Relaxed structures: P3221 SiO2(10-10) on P63/mmc LiO(0001)

2 cells of SiO2(10-10) on 6 of LiO(0001), with [0001] along [01-10]; the film is strained by −0.2% and −4.6% in the plane and +1.0% along its normal. The learned potential PET-MAD placed the film on the substrate, for up to three pairs of terminations. DFT then relaxed up to 6 Å on each side of the interface, with the rest of the substrate held and the rest of the film rigid, and the same atoms of each slab alone.

The interface (60 Li, 120 O and 30 Si atoms), relaxed in r2SCAN+rVV10:
210
Lattice="-4.6507 -2.6851 0 4.6507 -8.0552 0 0 0 53.76" pbc="T T F"
Li 3.07 -5.391 7.221
Li 1.52 -2.706 7.221
Li -0.031 -0.021 7.221
O -0.042 -8.979 7.796
O -1.592 -6.294 7.796
O -3.142 -3.609 7.796
O 1.618 -6.23 7.952
O 0.068 -3.545 7.952
O -1.482 -0.86 7.952
Li 1.644 -9.789 8.482
Li 0.094 -7.104 8.482
Li -1.456 -4.419 8.482
Li 3.018 -7.21 8.703
Li 1.468 -4.525 8.703
Li -0.083 -1.84 8.703
O -0.026 -8.964 9.323
O -1.576 -6.279 9.323
O -3.126 -3.594 9.323
O 1.567 -6.256 9.478
O 0.017 -3.571 9.478
O -1.533 -0.886 9.478
Li -1.541 -8.051 10.496
Li 1.537 -8.062 10.511
Li -3.091 -5.366 10.496
Li -0.013 -5.377 10.511
Li -4.641 -2.681 10.496
Li -1.563 -2.692 10.511
O 0 -7.16 11.616
O 3.1 -7.16 11.616
O -1.55 -4.475 11.616
O 1.55 -4.475 11.616
O -3.1 -1.79 11.616
O 0 -1.79 11.616
Li 0 -8.95 12.386
Li -1.55 -6.265 12.386
Li 1.55 -6.265 12.386
Li -3.1 -3.58 12.386
Li 0 -3.58 12.386
Li -1.55 -0.895 12.386
O 0 -7.16 13.155
O 3.1 -7.16 13.155
O -1.55 -4.475 13.155
O 1.55 -4.475 13.155
O -3.1 -1.79 13.155
O 0 -1.79 13.155
Li 1.55 -8.055 14.276
Li 0 -5.37 14.276
Li 3.1 -5.37 14.276
Li -1.55 -2.685 14.276
Li 1.55 -2.685 14.276
Li 0 0 14.276
O 0 -8.95 15.397
O -1.55 -6.265 15.397
O 1.55 -6.265 15.397
O -3.1 -3.58 15.397
O 0 -3.58 15.397
O -1.55 -0.895 15.397
Li 0 -7.16 16.167
Li 3.1 -7.16 16.167
Li -1.55 -4.475 16.167
Li 1.55 -4.475 16.167
Li -3.1 -1.79 16.167
Li 0 -1.79 16.167
O 0 -8.95 16.937
O -1.55 -6.265 16.937
O 1.55 -6.265 16.937
O -3.1 -3.58 16.937
O 0 -3.58 16.937
O -1.55 -0.895 16.937
Li 1.55 -8.055 18.058
Li 0 -5.37 18.058
Li 3.1 -5.37 18.058
Li -1.55 -2.685 18.058
Li 1.55 -2.685 18.058
Li 0 0 18.058
O 0 -7.16 19.178
O 3.1 -7.16 19.178
O -1.55 -4.475 19.178
O 1.55 -4.475 19.178
O -3.1 -1.79 19.178
O 0 -1.79 19.178
Li 0 -8.95 19.948
Li -1.55 -6.265 19.948
Li 1.55 -6.265 19.948
Li -3.1 -3.58 19.948
Li 0 -3.58 19.948
Li -1.55 -0.895 19.948
O 1.539 -9.844 20.709
O 0.015 -7.183 20.709
O 3.117 -7.183 20.705
O -1.543 -4.475 20.687
O 1.559 -4.479 20.684
O -0.024 -1.798 20.681
Li -0.094 -0.17 21.747
Li 1.624 -7.947 21.767
Li -1.587 -2.775 21.834
Li -1.611 -7.761 21.948
Li -2.817 -5.438 22.029
Li -0.052 -5.536 22.052
O -3.235 -3.537 22.787
O 0.08 -3.52 22.772
O 1.737 -6.285 22.866
O -1.708 -1.002 22.98
O -1.416 -6.326 23.137
Li -3.253 -1.889 23.826
Li -0.03 -1.774 23.857
Li 2.907 -7.389 24.104
O 1.38 -6.267 24.238
Li 1.896 -4.394 24.158
O -2.956 -3.799 24.174
O 0.089 -3.657 24.155
Li -1.413 -4.861 24.325
O -0.175 -9.115 24.359
O -1.667 -1.162 24.452
Li -0.268 -7.165 24.589
O 0.303 -9.837 25.583
Li -2.528 -2.849 25.84
O 2.199 -4.14 26.021
Li 0.278 -3.682 26.086
Li 1.804 -6.011 26.255
O -1.422 -4.334 26.308
O 0.535 -7.339 26.535
Si 0.209 -8.817 26.911
Si -2.093 -5.61 26.993
O 3.346 -6.414 27.529
O 1.018 -2.476 27.521
O 1.262 -9.628 27.895
O -1.27 -6.004 28.349
O 1.311 -5.31 28.726
O -0.918 -1.241 28.719
Si 0.256 -2.32 28.935
Si 2.591 -6.268 28.96
Si 2.183 -9.196 29.166
Si -0.214 -5.243 29.289
O -0.512 -3.664 29.399
O 1.953 -7.643 29.516
O -0.989 -8.405 30.033
O -3.356 -4.545 30.084
O -2.782 -2.011 30.483
O -0.342 -5.913 30.747
Si -0.941 -7.331 31.234
Si -3.281 -3.376 31.193
O 2.206 -4.467 31.79
O -0.114 -0.452 31.792
O 0.039 -7.852 32.39
O -2.286 -3.825 32.39
O 2.546 -7.289 32.977
O 0.221 -3.261 32.977
Si 3.765 -8.313 33.191
Si 1.44 -4.285 33.191
Si 1.021 -7.212 33.502
Si -1.304 -3.184 33.502
O 0.743 -5.644 33.715
O -1.583 -1.617 33.715
O 0.164 -10.465 34.299
O -2.162 -6.438 34.299
O 0.787 -7.969 34.901
O -1.538 -3.942 34.901
Si 0.22 -9.368 35.477
Si -2.105 -5.34 35.477
O 3.376 -6.477 36.054
O 1.05 -2.45 36.054
O 1.202 -9.866 36.654
O -1.123 -5.838 36.654
O 1.384 -5.275 37.24
O -0.942 -1.247 37.24
Si 2.603 -6.299 37.454
Si 0.277 -2.271 37.454
Si 2.184 -9.226 37.765
Si -0.141 -5.198 37.765
O 1.905 -7.658 37.979
O -0.42 -3.63 37.979
O -0.999 -8.451 38.562
O -3.325 -4.424 38.562
O -0.376 -5.955 39.165
O -2.701 -1.928 39.165
Si -0.942 -7.354 39.741
Si -3.268 -3.326 39.741
O 2.213 -4.463 40.318
O -0.112 -0.436 40.318
O 0.039 -7.852 40.917
O -2.286 -3.825 40.917
O 2.546 -7.289 41.504
O 0.221 -3.261 41.504
Si 3.765 -8.313 41.718
Si 1.44 -4.285 41.718
Si 1.009 -7.21 42.03
Si -1.316 -3.183 42.03
O 0.745 -5.639 42.259
O -1.58 -1.611 42.259
O 0.229 -10.49 42.789
O -2.096 -6.462 42.789
O 0.677 -7.963 43.413
O -1.649 -3.936 43.413
Si 0.276 -9.415 43.995
Si -2.05 -5.387 43.995
O 3.514 -6.891 44.738
O 1.189 -2.863 44.738
O 1.44 -9.724 45.091
O -0.886 -5.696 45.091
O 1.588 -5.79 45.853
O -0.737 -1.763 45.853
Si 2.539 -9.145 46.043
Si 0.214 -5.117 46.043
Si 3.073 -6.367 46.269
Si 0.747 -2.34 46.269
O 2.532 -7.845 46.919
O 0.206 -3.817 46.919
O -0.57 -8.132 46.966
O -2.895 -4.104 46.966

The strained slab of P3221 SiO2(10-10) alone (60 O and 30 Si atoms), relaxed in r2SCAN+rVV10:
90
Lattice="-4.6507 -2.6851 0 4.6507 -8.0552 0 0 0 34.56" pbc="T T F"
O 0.067 -0.397 6.793
O 2.319 -4.54 6.868
Si -0.029 -10.325 8.052
Si -2.373 -6.345 8.084
O 3.354 -6.834 8.639
O 1.042 -2.788 8.643
O -1.126 -6.105 9.089
O -3.465 -2.059 9.101
O 1.37 -5.478 9.779
O -0.96 -1.452 9.771
Si 2.548 -6.579 9.998
Si 0.218 -2.549 9.996
Si 2.118 -9.48 10.239
Si -0.208 -5.457 10.233
O 1.791 -7.922 10.487
O -0.539 -3.898 10.466
O -1.072 -8.756 11.132
O -3.407 -4.735 11.139
O -0.424 -6.234 11.627
O -2.743 -2.21 11.629
Si -0.986 -7.61 12.261
Si -3.313 -3.584 12.262
O 2.176 -4.69 12.846
O -0.15 -0.658 12.846
O 0.002 -8.08 13.444
O -2.323 -4.052 13.444
O 2.51 -7.516 14.031
O 0.184 -3.488 14.031
Si 3.729 -8.54 14.244
Si 1.403 -4.512 14.244
Si 0.985 -7.439 14.556
Si -1.341 -3.412 14.556
O 0.706 -5.871 14.769
O -1.619 -1.844 14.769
O -2.198 -6.665 15.352
O -4.524 -2.637 15.352
O 0.751 -8.197 15.955
O -1.575 -4.169 15.955
Si 0.184 -9.595 16.531
Si -2.142 -5.568 16.531
O 3.339 -6.705 17.108
O 1.014 -2.677 17.108
O -1.16 -6.066 17.708
O -3.485 -2.038 17.708
O 1.347 -5.502 18.294
O -0.978 -1.475 18.294
Si 2.566 -6.526 18.508
Si 0.241 -2.499 18.508
Si 2.147 -9.453 18.819
Si -0.178 -5.425 18.819
O 1.869 -7.885 19.032
O -0.457 -3.858 19.032
O -1.036 -8.679 19.616
O -3.361 -4.651 19.616
O -0.412 -6.183 20.219
O -2.738 -2.155 20.219
Si -0.979 -7.581 20.795
Si -3.304 -3.554 20.795
O 2.176 -4.691 21.372
O -0.149 -0.663 21.372
O 0.002 -8.08 21.971
O -2.323 -4.052 21.971
O 2.51 -7.516 22.558
O 0.184 -3.488 22.558
Si 3.729 -8.54 22.771
Si 1.403 -4.512 22.771
Si 0.972 -7.438 23.084
Si -1.353 -3.41 23.084
O 0.709 -5.866 23.313
O -1.617 -1.838 23.313
O -2.133 -6.689 23.842
O -4.458 -2.662 23.842
O 0.64 -8.19 24.467
O -1.685 -4.163 24.467
Si 0.239 -9.642 25.048
Si -2.086 -5.614 25.048
O 3.478 -7.118 25.791
O 1.152 -3.091 25.791
O -0.922 -5.923 26.144
O -3.247 -1.896 26.144
O 1.551 -6.017 26.907
O -0.774 -1.99 26.907
Si 0.177 -5.344 27.097
Si -2.148 -1.317 27.097
Si 3.036 -6.595 27.322
Si 0.711 -2.567 27.322
O -0.606 -8.359 28.02
O 2.495 -8.072 27.973
O -2.932 -4.332 28.02
O 0.17 -4.045 27.973

The interface (60 Li, 120 O and 30 Si atoms), relaxed in r2SCAN+rVV10:
210
Lattice="-4.6507 -2.6851 0 4.6507 -8.0552 0 0 0 56" pbc="T T F"
Li 3.07 -5.391 7.543
Li 1.52 -2.706 7.543
Li -0.031 -0.021 7.543
O -0.042 -8.979 8.117
O -1.592 -6.294 8.117
O -3.142 -3.609 8.117
O 1.618 -6.23 8.273
O 0.068 -3.545 8.273
O -1.482 -0.86 8.273
Li 1.644 -9.789 8.803
Li 0.094 -7.104 8.803
Li -1.456 -4.419 8.803
Li 3.018 -7.21 9.024
Li 1.468 -4.525 9.024
Li -0.083 -1.84 9.024
O -0.026 -8.964 9.644
O -1.576 -6.279 9.644
O -3.126 -3.594 9.644
O 1.567 -6.256 9.799
O 0.017 -3.571 9.799
O -1.533 -0.886 9.799
Li -1.541 -8.051 10.817
Li 1.537 -8.062 10.833
Li -3.091 -5.366 10.817
Li -0.013 -5.377 10.833
Li -4.641 -2.681 10.817
Li -1.563 -2.692 10.833
O 0 -7.16 11.937
O 3.1 -7.16 11.937
O -1.55 -4.475 11.937
O 1.55 -4.475 11.937
O -3.1 -1.79 11.937
O 0 -1.79 11.937
Li 0 -8.95 12.707
Li -1.55 -6.265 12.707
Li 1.55 -6.265 12.707
Li -3.1 -3.58 12.707
Li 0 -3.58 12.707
Li -1.55 -0.895 12.707
O 0 -7.16 13.477
O 3.1 -7.16 13.477
O -1.55 -4.475 13.477
O 1.55 -4.475 13.477
O -3.1 -1.79 13.477
O 0 -1.79 13.477
Li 1.55 -8.055 14.598
Li 0 -5.37 14.598
Li 3.1 -5.37 14.598
Li -1.55 -2.685 14.598
Li 1.55 -2.685 14.598
Li 0 0 14.598
O 0 -8.95 15.719
O -1.55 -6.265 15.719
O 1.55 -6.265 15.719
O -3.1 -3.58 15.719
O 0 -3.58 15.719
O -1.55 -0.895 15.719
Li 0 -7.16 16.488
Li 3.1 -7.16 16.488
Li -1.55 -4.475 16.488
Li 1.55 -4.475 16.488
Li -3.1 -1.79 16.488
Li 0 -1.79 16.488
O 0 -8.95 17.258
O -1.55 -6.265 17.258
O 1.55 -6.265 17.258
O -3.1 -3.58 17.258
O 0 -3.58 17.258
O -1.55 -0.895 17.258
Li 1.55 -8.055 18.379
Li 0 -5.37 18.379
Li 3.1 -5.37 18.379
Li -1.55 -2.685 18.379
Li 1.55 -2.685 18.379
Li 0 0 18.379
O 0 -7.16 19.5
O 3.1 -7.16 19.5
O -1.55 -4.475 19.5
O 1.55 -4.475 19.5
O -3.1 -1.79 19.5
O 0 -1.79 19.5
Li 0 -8.95 20.27
Li -1.55 -6.265 20.27
Li 1.55 -6.265 20.27
Li -3.1 -3.58 20.27
Li 0 -3.58 20.27
Li -1.55 -0.895 20.27
O 0.01 -7.157 21.04
O 3.099 -7.168 21.035
O -1.559 -4.483 21.026
O 1.545 -4.47 21.035
O -3.11 -1.795 21.026
O -0.01 -1.795 21.023
Li 1.625 -8.161 22.11
Li -0.036 -5.265 22.128
Li 1.475 -2.62 22.12
Li -1.525 -8.048 22.224
Li -1.58 -2.693 22.235
Li 0.008 -0.086 22.158
O -3.105 -3.601 23.163
O -0.04 -8.889 23.342
O -0.059 -3.603 23.268
O -1.59 -0.919 23.274
O -1.481 -6.33 23.356
O 1.734 -6.096 23.481
Li 0.206 -7.081 23.953
Li -1.602 -4.553 24.109
Li 1.521 -4.252 24.101
Li 1.448 -9.853 24.154
Li 3.216 -7.279 24.166
Li 0.064 -1.766 24.221
O -3.042 -3.556 24.681
O -0.072 -3.655 24.792
O -1.626 -0.938 24.797
O -0.035 -8.725 24.874
O -1.334 -6.396 24.887
O 1.885 -6.02 24.985
Li -1.524 -2.657 25.668
Si -1.352 -7.924 26.018
Li 0.252 -5.589 26.02
Li 1.561 -8.08 26.268
O -0.116 -7.248 26.815
O 3.088 -6.757 26.876
O 1.923 -4.457 27.006
O 0.41 -2.196 27.018
O -2.568 -2.522 27.126
Si -3.589 -3.518 27.697
Si 1.104 -3.413 27.841
Si 3.34 -7.189 28.397
O -0.092 -0.194 28.616
O -2.649 -4.689 28.727
O 2.017 -8.085 28.823
O 0.019 -4.221 28.768
O -0.803 -8.528 29.222
Si -1.315 -4.19 29.707
Si 0.697 -8.104 29.775
O -1.259 -2.689 30.321
O 0.877 -6.593 30.366
O -1.613 -5.191 30.945
O 0.755 -9.148 31.041
O 3.532 -8.362 31.468
O 1.19 -4.323 31.489
Si 1.439 -5.904 31.707
Si -0.885 -1.887 31.691
Si -0.437 -9.688 32.025
Si -2.763 -5.66 32.025
O 2.995 -5.978 32.238
O 0.669 -1.95 32.238
O 0.483 -6.544 32.821
O -1.842 -2.517 32.821
O 0.335 -9.864 33.424
O -1.99 -5.836 33.424
Si -0.495 -6.045 34
Si -2.821 -2.017 34
O 2.4 -8.675 34.577
O 0.074 -4.647 34.577
O -0.555 -7.144 35.177
O -2.88 -3.116 35.177
O 2.355 -6.348 35.763
O 0.029 -2.321 35.763
Si 2.632 -7.916 35.977
Si 0.307 -3.888 35.977
Si -1.6 -7.674 36.288
Si -3.925 -3.647 36.288
O 4.157 -7.992 36.501
O 1.832 -3.964 36.501
O 1.646 -8.558 37.085
O -0.679 -4.53 37.085
O -0.827 -7.85 37.688
O -3.153 -3.823 37.688
Si 0.667 -8.059 38.264
Si -1.658 -4.031 38.264
O 1.237 -6.661 38.84
O -1.088 -2.633 38.84
O 0.608 -9.158 39.44
O -1.717 -5.13 39.44
O 3.517 -8.362 40.027
O 1.192 -4.335 40.027
Si 1.469 -5.902 40.24
Si -0.856 -1.875 40.24
Si -0.437 -9.688 40.551
Si -2.763 -5.66 40.551
O 2.995 -5.978 40.765
O 0.669 -1.95 40.765
O 0.483 -6.544 41.348
O -1.842 -2.517 41.348
O 0.33 -9.876 41.953
O -1.996 -5.849 41.953
Si -0.505 -6.074 42.527
Si -2.83 -2.047 42.527
O 2.377 -8.717 43.148
O 0.052 -4.69 43.148
O -0.568 -7.204 43.679
O -2.893 -3.176 43.679
O 2.301 -6.377 44.332
O -0.025 -2.35 44.332
Si 2.62 -7.942 44.532
Si 0.295 -3.915 44.532
Si -1.613 -7.703 44.802
Si -3.939 -3.676 44.802
O 4.16 -7.999 45.017
O 1.835 -3.972 45.017
O 1.642 -8.553 45.676
O -0.683 -4.526 45.676
O -0.821 -7.887 46.197
O -3.146 -3.859 46.197
Si 0.668 -7.915 46.803
Si -1.658 -3.887 46.803
O 1.086 -7.356 48.136
O -1.239 -3.328 48.136

The strained slab of P3221 SiO2(10-10) alone (60 O and 30 Si atoms), relaxed in r2SCAN+rVV10:
90
Lattice="-4.6507 -2.6851 0 4.6507 -8.0552 0 0 0 35.84" pbc="T T F"
O 2.581 -8.896 6.905
O -0.034 -7.681 7.273
Si -0.537 -0.895 7.409
O 2.287 -6.45 7.632
O 0.011 -2.385 7.622
O 0.304 -10.402 7.682
Si 1.535 -7.891 7.707
O 2.185 -3.962 8.002
Si -1.436 -7.911 8.121
Si 0.998 -3.129 8.715
O 1.609 -8.432 9.235
O -2.846 -4.597 9.494
O -0.075 -4.146 9.48
O -0.955 -7.989 9.686
Si -1.494 -4.164 10.345
Si 0.525 -8.079 10.372
O -1.414 -2.647 10.946
O 1.01 -6.657 10.964
O 0.496 -9.186 11.539
O -1.689 -5.171 11.622
O 3.4 -8.379 12.122
O 1.082 -4.342 12.12
Si 1.346 -5.916 12.344
Si -0.997 -1.899 12.324
Si -0.551 -9.704 12.651
Si -2.876 -5.677 12.651
O 2.881 -5.994 12.865
O 0.556 -1.966 12.865
O 0.37 -6.56 13.448
O -1.955 -2.533 13.448
O 0.222 -9.88 14.051
O -2.103 -5.852 14.051
Si -0.609 -6.061 14.627
Si -2.934 -2.033 14.627
O 2.286 -8.691 15.204
O -0.039 -4.663 15.204
O -0.668 -7.16 15.803
O -2.994 -3.132 15.803
O 2.241 -6.365 16.39
O -0.084 -2.337 16.39
Si 2.518 -7.932 16.604
Si 0.193 -3.905 16.604
Si -1.714 -7.69 16.915
Si -4.039 -3.663 16.915
O 4.044 -8.008 17.128
O 1.718 -3.98 17.128
O 1.532 -8.574 17.712
O -0.793 -4.546 17.712
O -0.941 -7.866 18.314
O -3.266 -3.839 18.314
Si 0.554 -8.075 18.89
Si -1.772 -4.047 18.89
O 1.123 -6.677 19.467
O -1.202 -2.649 19.467
O 0.494 -9.174 20.067
O -1.831 -5.146 20.067
O 3.404 -8.378 20.653
O 1.078 -4.351 20.653
Si 1.356 -5.918 20.867
Si -0.97 -1.891 20.867
Si -0.551 -9.704 21.178
Si -2.876 -5.677 21.178
O 2.881 -5.994 21.392
O 0.556 -1.966 21.392
O 0.37 -6.56 21.975
O -1.955 -2.533 21.975
O 0.216 -9.893 22.579
O -2.11 -5.865 22.579
Si -0.619 -6.09 23.154
Si -2.944 -2.063 23.154
O 2.264 -8.733 23.774
O -0.062 -4.706 23.774
O -0.681 -7.22 24.306
O -3.007 -3.192 24.306
O 2.187 -6.393 24.959
O -0.138 -2.366 24.959
Si 2.507 -7.958 25.159
Si 0.181 -3.931 25.159
Si -1.727 -7.719 25.428
Si -4.052 -3.692 25.428
O 4.046 -8.015 25.644
O 1.721 -3.988 25.644
O 1.528 -8.569 26.303
O -0.797 -4.542 26.303
O -0.934 -7.903 26.823
O -3.26 -3.875 26.823
Si 0.554 -7.931 27.429
Si -1.772 -3.904 27.429
O 0.973 -7.372 28.762
O -1.353 -3.344 28.762
